Relaxed surfaces of AuCu2Ga8 (P4/mmm)

Miller indices refer to the conventional cell with roughly a = 5.8 Å, c = 5.6 Å. A slab's termination, or an adsorbate's site, needn't be the most stable one. Unless it was free, the lattice is the bulk crystal's, which may come from another functional.

A (001) slab (4 Au, 8 Cu and 32 Ga atoms), relaxed in r2SCAN:
44
Lattice="8.2175 0 0 0 8.2175 0 0 0 25.5346" pbc="T T F"
Au 4.109 0 7.751
Ga 1.622 0 8.407
Ga 6.595 0 8.407
Ga 4.109 2.486 8.407
Ga 4.109 5.731 8.407
Ga 0 2.189 8.512
Ga 1.919 4.109 8.512
Ga 6.298 4.109 8.512
Ga 0 6.028 8.512
Cu 2.025 2.083 9.943
Cu 6.192 2.083 9.943
Cu 2.025 6.134 9.943
Cu 6.192 6.134 9.943
Ga 1.894 0 11.271
Ga 6.323 0 11.271
Ga 4.109 2.215 11.271
Ga 4.109 6.003 11.271
Ga 0 1.863 11.403
Ga 2.246 4.109 11.403
Ga 5.971 4.109 11.403
Ga 0 6.355 11.403
Au 4.109 0 12.705
Au 0 4.109 12.83
Ga 1.863 0 14.131
Ga 6.355 0 14.131
Ga 4.109 2.246 14.131
Ga 4.109 5.971 14.131
Ga 0 1.894 14.264
Ga 2.215 4.109 14.264
Ga 6.003 4.109 14.264
Ga 0 6.323 14.264
Cu 2.083 2.025 15.591
Cu 6.134 2.025 15.591
Cu 2.083 6.192 15.591
Cu 6.134 6.192 15.591
Ga 2.189 0 17.023
Ga 6.028 0 17.023
Ga 4.109 1.919 17.023
Ga 4.109 6.298 17.023
Ga 0 1.622 17.128
Ga 2.486 4.109 17.128
Ga 5.731 4.109 17.128
Ga 0 6.595 17.128
Au 0 4.109 17.784

A (001) slab (2 Au, 4 Cu and 16 Ga atoms), relaxed in r2SCAN with the first 11 atoms held:
22
Lattice="5.8106 0 0 0 5.8106 0 0 0 24.1341" pbc="T T F"
Cu 2.905 0 9.939
Cu 0 2.905 9.939
Ga 1.339 1.339 11.367
Ga 4.472 1.339 11.367
Ga 1.339 4.472 11.367
Ga 4.472 4.472 11.367
Au 2.905 2.905 12.767
Ga 1.339 1.339 14.168
Ga 4.472 1.339 14.168
Ga 1.339 4.472 14.168
Ga 4.472 4.472 14.168
Au 2.905 2.905 7.365
Ga 1.307 1.307 8.473
Ga 4.504 1.307 8.473
Ga 1.307 4.504 8.473
Ga 4.504 4.504 8.473
Cu 2.905 0 15.573
Cu 0 2.905 15.573
Ga 1.474 1.474 17.02
Ga 4.337 1.474 17.02
Ga 1.474 4.337 17.02
Ga 4.337 4.337 17.02

A (101) slab (6 Au, 12 Cu and 48 Ga atoms), relaxed in r2SCAN with the first 22 atoms held:
66
Lattice="9.9766 0 0 3.208 9.4467 0 0 0 24.5123" pbc="T T F"
Ga 4.002 1.22 11.163
Ga 2.443 3.397 11.163
Ga 10.594 5.944 11.163
Ga 9.035 8.121 11.163
Ga 9.006 0.952 11.342
Cu 6.504 1.086 11.253
Au 9.8 3.448 11.253
Ga 7.182 3.498 11.342
Ga 5.622 5.675 11.342
Cu 3.12 5.809 11.253
Ga 3.797 8.222 11.342
Au 6.416 8.171 11.253
Ga 5.622 2.381 13.21
Ga 4.062 4.558 13.21
Ga 12.214 7.104 13.21
Ga 10.655 9.281 13.21
Ga 10.594 2.09 13.349
Cu 3.12 2.235 13.279
Ga 8.77 4.636 13.349
Ga 7.21 6.813 13.349
Cu 9.712 6.959 13.279
Ga 5.386 9.36 13.349
Ga 9.145 1.132 7.134
Ga 7.397 3.605 7.127
Ga 5.794 5.836 7.122
Ga 3.992 8.299 7.135
Au 6.533 1.115 7.193
Au 3.147 5.824 7.177
Ga 9.012 8.058 7.249
Ga 3.923 1.217 7.28
Ga 2.426 3.311 7.28
Cu 9.918 3.54 7.269
Ga 10.515 5.97 7.274
Cu 6.52 8.241 7.255
Ga 2.367 0.055 9.144
Ga 0.819 2.218 9.145
Ga 8.964 4.791 9.149
Ga 7.415 6.96 9.143
Ga 5.574 2.347 9.274
Ga 4.011 4.539 9.265
Cu 6.489 4.651 9.292
Ga 12.175 7.06 9.283
Ga 10.599 9.241 9.28
Cu 13.071 9.368 9.271
Ga 5.661 5.575 15
Ga 9.025 0.958 15.068
Ga 3.772 8.256 15.056
Cu 9.709 3.395 15.2
Ga 3.863 1.006 15.34
Au 6.407 1.138 15.377
Ga 2.255 3.276 15.417
Ga 7.218 3.617 15.429
Au 3.112 5.696 15.395
Ga 10.446 5.753 15.374
Cu 6.291 8.01 15.369
Ga 8.791 8.044 15.392
Ga 2.12 0.194 17.072
Ga 10.502 2.286 17.243
Ga 7.047 6.116 17.178
Cu 12.854 9.364 17.219
Cu 8.824 4.368 17.284
Ga 12.117 6.989 17.437
Ga 10.379 9.095 17.489
Ga 4.719 7.117 17.611
Ga 7.902 2.108 17.715
Ga 9.55 6.689 17.739

A (111) slab (4 Au, 8 Cu and 32 Ga atoms), relaxed in r2SCAN with the first 15 atoms held:
44
Lattice="8.1098 0 0 3.9465 7.0848 0 0 0 27.3715" pbc="T T F"
Ga 2.153 1.265 11.967
Ga 6.39 1.186 12.08
Ga 4.146 5.006 12.08
Ga 8.344 4.903 12.227
Ga 0.199 0.117 13.613
Ga 4.398 0.015 13.759
Ga 2.153 3.835 13.759
Ga 6.39 3.755 13.873
Au 2.298 1.351 14.582
Cu 6.353 1.351 14.582
Cu 4.272 4.893 14.582
Ga 10.263 6.031 15.291
Ga 8.309 2.686 15.405
Ga 6.39 5.951 15.405
Ga 4.398 2.584 15.551
Ga 6.929 0.985 7.683
Ga 4.233 5.574 7.683
Au 9.644 5.667 7.788
Ga 1.513 0.889 7.907
Cu 8.204 3.242 7.921
Cu 6.825 5.589 7.921
Ga 5.848 3.437 8.501
Ga 4.166 0.48 8.605
Ga 2.447 3.406 8.605
Ga 4.176 2.454 10.289
Ga 8.379 2.642 10.337
Ga 6.385 6.034 10.337
Ga 10.079 5.923 10.4
Ga 0.195 0.114 10.461
Cu 4.295 0.186 11.251
Cu 2.252 3.662 11.251
Au 6.22 3.655 11.268
Ga 8.33 4.895 16.832
Ga 6.401 1.428 17.065
Ga 4.362 4.897 17.065
Ga 2.359 1.386 17.189
Cu 8.403 2.573 17.9
Cu 6.337 6.089 17.9
Au 10.359 6.088 18.044
Ga 4.389 2.579 18.403
Ga 0.426 0.251 18.655
Ga 6.559 3.854 18.754
Ga 4.277 0.065 18.889
Ga 2.138 3.704 18.889

A (102) slab (10 Au, 20 Cu and 80 Ga atoms), relaxed in r2SCAN:
110
Lattice="11.6213 0 0 0 12.9251 0 0 0 26.9365" pbc="T T F"
Ga 0.533 8.032 7.544
Ga 8.093 1.548 7.678
Ga 7.164 7.302 7.748
Ga 4.649 7.359 7.653
Ga 1.634 1.552 7.791
Ga 10.704 1.855 7.844
Ga 9.741 6.867 7.922
Au 2.397 6.216 8.031
Ga 6.018 2.855 8.317
Cu 2.816 8.825 8.404
Cu 8.634 9.054 8.596
Ga 1.349 4.027 8.833
Ga 10.166 4.266 8.848
Ga 1.335 10.701 8.803
Ga 4.224 4.578 8.911
Ga 7.603 4.888 8.869
Ga 4.361 10.698 8.947
Ga 10.385 10.673 8.945
Ga 6.882 10.741 9.045
Au 2.855 12.757 9.329
Cu 0.065 6.202 9.443
Au 8.671 12.554 9.437
Cu 11.586 12.854 9.482
Cu 5.822 6.356 9.75
Ga 4.393 1.797 10.165
Ga 10.316 8.271 10.237
Ga 4.388 8.339 10.308
Ga 1.269 8.374 10.334
Ga 7.197 1.666 10.398
Ga 7.087 8.354 10.353
Ga 10.053 1.712 10.494
Ga 1.45 1.78 10.515
Cu 8.662 3.696 10.837
Cu 2.868 3.696 10.905
Ga 10.277 5.495 11.475
Ga 4.326 12.004 11.453
Ga 7.114 11.988 11.545
Ga 1.277 5.48 11.558
Ga 4.428 5.492 11.573
Ga 1.367 11.951 11.552
Ga 10.203 11.979 11.597
Ga 7.118 5.498 11.654
Cu 5.734 1.006 12.238
Au 8.773 7.498 12.23
Cu 11.581 1.038 12.344
Au 2.815 7.479 12.253
Ga 4.453 3.086 12.7
Ga 7.093 3.103 12.719
Ga 4.377 9.603 12.692
Ga 7.157 9.573 12.694
Ga 10.293 9.587 12.684
Ga 1.295 3.144 12.825
Ga 10.257 3.173 12.798
Ga 1.339 9.589 12.779
Cu 8.681 11.379 13.47
Cu 2.87 11.45 13.466
Ga 4.447 6.731 14.139
Ga 7.106 6.761 14.112
Ga 1.346 0.332 14.242
Ga 7.15 0.316 14.158
Ga 10.188 0.301 14.245
Ga 1.283 6.801 14.217
Ga 10.264 6.819 14.237
Ga 4.482 0.318 14.252
Cu 5.77 8.867 14.593
Au 2.962 2.407 14.706
Au 8.626 2.426 14.684
Cu 11.545 8.899 14.698
Ga 1.307 4.406 15.282
Ga 4.392 10.851 15.339
Ga 7.087 4.425 15.378
Ga 10.239 4.413 15.363
Ga 1.303 10.841 15.392
Ga 7.178 10.879 15.385
Ga 4.466 4.41 15.462
Ga 10.137 10.826 15.484
Cu 8.679 6.209 16.031
Cu 2.851 6.208 16.099
Ga 7.261 8.124 16.422
Ga 4.242 8.193 16.443
Ga 1.386 8.238 16.538
Ga 7.08 1.531 16.603
Ga 1.276 1.551 16.583
Ga 10.199 1.565 16.629
Ga 4.505 1.634 16.7
Ga 10.204 8.108 16.771
Cu 0.011 3.549 17.187
Cu 5.876 3.703 17.494
Cu 5.776 9.976 17.455
Au 2.86 10.276 17.5
Au 8.666 10.073 17.608
Ga 1.072 12.089 17.892
Ga 10.034 5.327 18.026
Ga 10.172 12.132 17.99
Ga 4.574 12.157 17.991
Ga 1.792 5.017 18.067
Ga 4.356 5.638 18.088
Ga 7.159 5.878 18.103
Ga 7.146 12.129 18.133
Cu 2.823 0.85 18.341
Cu 8.626 1.079 18.532
Ga 0.208 7.05 18.62
Au 8.208 3.689 18.905
Ga 3.93 3.038 19.015
Ga 4.894 8.05 19.093
Ga 7.444 8.353 19.145
Ga 1.353 2.602 19.188
Ga 10.46 2.546 19.283
Ga 2.283 8.357 19.258
Ga 6.344 1.873 19.393
